Relaxed structures from a DFT study of these cases:
- Cl in place of one Al atom in the top plane of the Al-terminated Al3Ti(110) surface
- Cl in place of one Al atom 1.1 Å below the Al-terminated Al3Ti(110) surface
- Cl in place of one Al atom 4.0 Å below the Al-terminated Al3Ti(110) surface
- Cl in place of one Al atom 5.4 Å below the Al-terminated Al3Ti(110) surface

They can include metastable forms, forms that only their symmetry keeps from distorting, and reference structures, such as a clean host or a free molecule. Many lattices were held, and may come from another functional. Learned potentials proposed many of the starting structures, and made any amorphous part.

A slab (41 Al, 1 Cl and 12 Ti atoms), relaxed in rev-vdW-DF2 with the first 18 atoms held:
54
Lattice="9.1961 0 0 -4.0263 7.6053 0 0 0 24.3" pbc="T T F"
Al 4.598 0 5.5
Al 6.992 1.268 5.5
Al 0.191 2.535 5.5
Al 2.585 3.803 5.5
Al 4.979 5.07 5.5
Al -1.823 6.338 5.5
Ti 0 0 6.854
Al 2.394 1.268 6.854
Ti 4.789 2.535 6.854
Al -2.013 3.803 6.854
Ti 0.381 5.07 6.854
Al 2.776 6.338 6.854
Al 4.598 0 8.209
Al 6.992 1.268 8.209
Al 0.191 2.535 8.209
Al 2.585 3.803 8.209
Al 4.979 5.07 8.209
Al -1.823 6.338 8.209
Al 9.19 0.006 9.567
Ti 2.397 1.269 9.626
Al 4.793 2.529 9.562
Ti -2.013 3.801 9.625
Al 0.381 5.071 9.563
Ti 2.772 6.341 9.644
Al 0.191 2.534 10.922
Al 2.584 3.804 10.933
Al 4.972 5.075 10.926
Al -1.827 6.34 10.93
Al 0.572 7.603 10.937
Al 6.991 1.266 10.986
Ti 9.187 0.006 12.27
Al 2.391 1.264 12.308
Ti 4.787 2.533 12.251
Al 7.175 3.802 12.303
Ti 0.369 5.071 12.259
Al 2.765 6.351 12.353
Al 0.181 2.541 13.596
Al 2.584 3.791 13.634
Al 4.971 5.072 13.611
Al -1.838 6.354 13.638
Al 0.584 7.598 13.652
Al 6.996 1.28 13.797
Ti 2.357 1.265 15.018
Ti 7.166 3.824 14.981
Al 4.743 2.545 15.091
Al 0.343 5.067 15.143
Ti 2.732 6.312 15.113
Al 5.159 7.577 15.137
Al 0.119 2.498 16.221
Al 4.387 0.036 16.288
Al 2.535 3.765 16.28
Al 4.949 5.013 16.27
Al -1.884 6.256 16.298
Cl 2.263 7.47 17.423

A slab (41 Al, 1 Cl and 12 Ti atoms), relaxed in rev-vdW-DF2 with the first 18 atoms held:
54
Lattice="9.1961 0 0 -4.0263 7.6053 0 0 0 24.3" pbc="T T F"
Al 4.598 0 5.5
Al 6.992 1.268 5.5
Al 0.191 2.535 5.5
Al 2.585 3.803 5.5
Al 4.979 5.07 5.5
Al -1.823 6.338 5.5
Ti 0 0 6.854
Al 2.394 1.268 6.854
Ti 4.789 2.535 6.854
Al -2.013 3.803 6.854
Ti 0.381 5.07 6.854
Al 2.776 6.338 6.854
Al 4.598 0 8.209
Al 6.992 1.268 8.209
Al 0.191 2.535 8.209
Al 2.585 3.803 8.209
Al 4.979 5.07 8.209
Al -1.823 6.338 8.209
Al 9.195 -0.001 9.566
Ti 2.394 1.267 9.62
Al 4.789 2.535 9.565
Al 0.381 5.07 9.555
Ti -2.011 3.804 9.652
Ti 2.772 6.336 9.653
Al 6.992 1.266 10.939
Al 0.192 2.536 10.93
Al 2.582 3.803 10.929
Al 4.978 5.071 10.939
Al -1.821 6.338 10.93
Al 0.57 7.603 10.929
Ti 0.382 5.07 12.248
Ti 0.001 0 12.257
Al 2.394 1.267 12.299
Ti 4.789 2.535 12.253
Al -1.992 3.814 12.366
Al 2.755 6.327 12.372
Al 4.596 0.009 13.633
Al 6.991 1.27 13.645
Al 0.19 2.535 13.638
Al 2.591 3.795 13.633
Al 4.981 5.067 13.645
Al -1.823 6.337 13.638
Ti 2.389 1.264 15.008
Al 4.882 2.583 15.026
Al 5.065 7.548 15.028
Ti -1.905 3.859 15.122
Ti 2.649 6.269 15.132
Al 4.503 0.229 16.317
Al 6.979 1.262 16.327
Al 0.268 2.286 16.315
Al 2.722 3.593 16.316
Al 4.969 5.059 16.327
Al -1.985 6.54 16.317
Cl 0.501 5.133 16.416

A slab (41 Al, 1 Cl and 12 Ti atoms), relaxed in rev-vdW-DF2 with the first 18 atoms held:
54
Lattice="9.1961 0 0 -4.0263 7.6053 0 0 0 24.3" pbc="T T F"
Al 4.598 0 5.5
Al 6.992 1.268 5.5
Al 0.191 2.535 5.5
Al 2.585 3.803 5.5
Al 4.979 5.07 5.5
Al -1.823 6.338 5.5
Ti 0 0 6.854
Al 2.394 1.268 6.854
Ti 4.789 2.535 6.854
Al -2.013 3.803 6.854
Ti 0.381 5.07 6.854
Al 2.776 6.338 6.854
Al 4.598 0 8.209
Al 6.992 1.268 8.209
Al 0.191 2.535 8.209
Al 2.585 3.803 8.209
Al 4.979 5.07 8.209
Al -1.823 6.338 8.209
Ti 2.394 1.268 9.62
Al 4.79 2.535 9.565
Al 0.381 5.07 9.555
Al -4.027 7.604 9.565
Ti -2.01 3.804 9.653
Ti 2.772 6.336 9.653
Al 6.992 1.267 10.939
Al 0.192 2.537 10.93
Al 2.583 3.802 10.93
Al 4.979 5.07 10.939
Al -1.82 6.338 10.93
Al 0.57 7.604 10.93
Ti 0.381 5.07 12.247
Ti 0 0 12.254
Al 2.394 1.267 12.3
Ti 4.788 2.535 12.255
Al -1.993 3.813 12.37
Al 2.754 6.327 12.37
Al 4.596 0.005 13.635
Al 6.991 1.268 13.646
Al 0.191 2.529 13.634
Al 2.588 3.798 13.634
Al 4.978 5.07 13.645
Al -1.828 6.342 13.634
Ti 2.393 1.267 15.009
Al 4.889 2.589 15.029
Al 5.066 7.552 15.027
Ti -1.892 3.867 15.129
Ti 2.652 6.272 15.129
Al 4.51 0.239 16.314
Al 6.992 1.267 16.327
Al 0.276 2.297 16.314
Al 2.732 3.596 16.314
Al 4.977 5.071 16.326
Al -1.974 6.544 16.315
Cl 0.369 5.064 16.388

A slab (41 Al, 1 Cl and 12 Ti atoms), relaxed in rev-vdW-DF2 with the first 18 atoms held:
54
Lattice="9.1961 0 0 -4.0263 7.6053 0 0 0 24.3" pbc="T T F"
Al 4.598 0 5.5
Al 6.992 1.268 5.5
Al 0.191 2.535 5.5
Al 2.585 3.803 5.5
Al 4.979 5.07 5.5
Al -1.823 6.338 5.5
Ti 0 0 6.854
Al 2.394 1.268 6.854
Ti 4.789 2.535 6.854
Al -2.013 3.803 6.854
Ti 0.381 5.07 6.854
Al 2.776 6.338 6.854
Al 4.598 0 8.209
Al 6.992 1.268 8.209
Al 0.191 2.535 8.209
Al 2.585 3.803 8.209
Al 4.979 5.07 8.209
Al -1.823 6.338 8.209
Al 4.789 2.535 9.533
Ti 2.371 1.255 9.616
Ti -1.989 3.815 9.616
Al 0.403 5.081 9.575
Al 5.149 7.594 9.575
Ti 2.775 6.338 9.821
Al 4.515 0.095 10.905
Al 6.961 1.39 10.905
Al 0.191 2.535 10.934
Al 2.617 3.68 10.905
Al 5.063 4.976 10.905
Al -1.822 6.338 10.934
Al 2.323 1.23 12.318
Ti 4.789 2.535 12.258
Al -1.941 3.841 12.318
Ti 0.54 5.154 12.27
Cl 2.776 6.338 12.327
Ti 5.012 7.522 12.27
Al 0.191 2.535 13.641
Al -1.822 6.338 13.641
Al 4.513 0.12 13.656
Al 6.942 1.405 13.656
Al 2.636 3.665 13.656
Al 5.065 4.951 13.656
Ti 2.776 6.338 14.809
Ti 2.38 1.26 15.059
Ti -1.998 3.811 15.059
Al 0.402 5.081 15.135
Al 5.151 7.595 15.135
Al 4.789 2.535 15.254
Al 6.997 1.239 16.272
Al 0.191 2.535 16.286
Al 2.582 3.831 16.272
Al 4.958 5.089 16.272
Al -1.822 6.338 16.286
Al 0.594 7.587 16.272

A slab (41 Al, 1 Cl and 12 Ti atoms), relaxed in rev-vdW-DF2 with the first 18 atoms held:
54
Lattice="9.1961 0 0 -4.0263 7.6053 0 0 0 24.3" pbc="T T F"
Al 4.598 0 5.5
Al 6.992 1.268 5.5
Al 0.191 2.535 5.5
Al 2.585 3.803 5.5
Al 4.979 5.07 5.5
Al -1.823 6.338 5.5
Ti 0 0 6.854
Al 2.394 1.268 6.854
Ti 4.789 2.535 6.854
Al -2.013 3.803 6.854
Ti 0.381 5.07 6.854
Al 2.776 6.338 6.854
Al 4.598 0 8.209
Al 6.992 1.268 8.209
Al 0.191 2.535 8.209
Al 2.585 3.803 8.209
Al 4.979 5.07 8.209
Al -1.823 6.338 8.209
Al 0.371 5.196 9.53
Al 5.182 7.474 9.529
Al 4.789 2.533 9.563
Ti 2.336 1.288 9.689
Ti -1.957 3.783 9.687
Ti 2.776 6.338 9.658
Al 6.901 1.218 10.946
Al 2.678 3.854 10.946
Cl 0.198 2.524 10.993
Al 5 5.078 10.953
Al -1.822 6.338 10.96
Al 0.554 7.597 10.953
Ti 0.018 0.068 12.254
Ti 4.789 2.536 12.268
Ti 0.366 5.007 12.256
Al 2.504 1.182 12.41
Al 7.079 3.886 12.408
Al 2.778 6.338 12.352
Al 7.013 1.277 13.654
Al 2.567 3.797 13.653
Al 4.951 5.093 13.677
Al -1.821 6.338 13.696
Al 0.605 7.585 13.677
Al 0.191 2.538 13.824
Ti 2.392 1.263 15.083
Ti -2.009 3.811 15.084
Ti 2.776 6.339 15.07
Al -0.002 0.003 15.209
Al 4.79 2.537 15.197
Al 0.385 5.071 15.21
Al 4.604 0.001 16.324
Al 7.004 1.276 16.316
Al 2.576 3.799 16.316
Al 4.975 5.074 16.323
Al -1.822 6.34 16.34
Al 0.191 2.538 16.433
